Computed properties of Ta3WMo8 (Immm)

The starting structure is a guess, made by putting other elements into another crystal's structure, and relaxing or resizing it with learned potentials.

We optimised the atoms and lattice with plane-wave r2SCAN in VASP, keeping the symmetry. For comparison we relaxed it with PBEsol (GPAW) and the machine-learned potential PET-OMat-S.

Computing times, on virtual CPUs of a shared Intel Xeon server
Method | k-points | One run
r2SCAN (VASP) | 7×7×7 | not given
r2SCAN (GPAW) | 7×7×7 | 13 min on 8 CPUs
PBEsol (GPAW) | 7×7×7 | 4.5 min on 8 CPUs
SCAN+rVV10 (VASP) | 7×7×7 | not given
r2SCAN+rVV10 (VASP) | 7×7×7 | not given
PET-OMat-S | n/a | under 1 s on 1 CPU
One run is the wall time to compute the 12-atom cell from scratch, at fixed geometry with those k-points, plus any analysis of its bands, orbitals and charges, which differs between methods.

The density of states is a broadened average over interpolated bands, and can be 20% or more from the value at the Fermi level itself.

Formation energy (eV/atom): r2SCAN gives −0.140, PBEsol gives −0.132, PET-OMat-S gives −0.131
Volume per atom (Å³): r2SCAN gives 16.23, PBEsol gives 15.86, PET-OMat-S gives 16.34
Bulk modulus (GPa): PET-OMat-S gives 244
Density of states within 0.4 eV of E_F (states/eV per atom): r2SCAN gives 0.45, PBEsol gives 0.49

It has no band gap in r2SCAN.

At 0 K, PET-OMat-S finds no imaginary vibration at the zone centre.

The crystal is orthorhombic (Immm). Its primitive cell in POSCAR format:
Ta3WMo8
1.0
-2.2528 4.5057 4.7957
2.2528 -4.5057 4.7957
2.2528 4.5057 -4.7957
Mo Ta W
8 3 1
Direct
0.3318 0.3318 0
0.6682 0.6682 0
0.1709 0.6709 0.5
0.8291 0.3291 0.5
0.4216 0.1697 0.2519
0.5784 0.8303 0.7481
0.9178 0.1697 0.7481
0.0822 0.8303 0.2519
0 0 0
0.7501 0.5 0.2501
0.2499 0.5 0.7499
0.5 0 0.5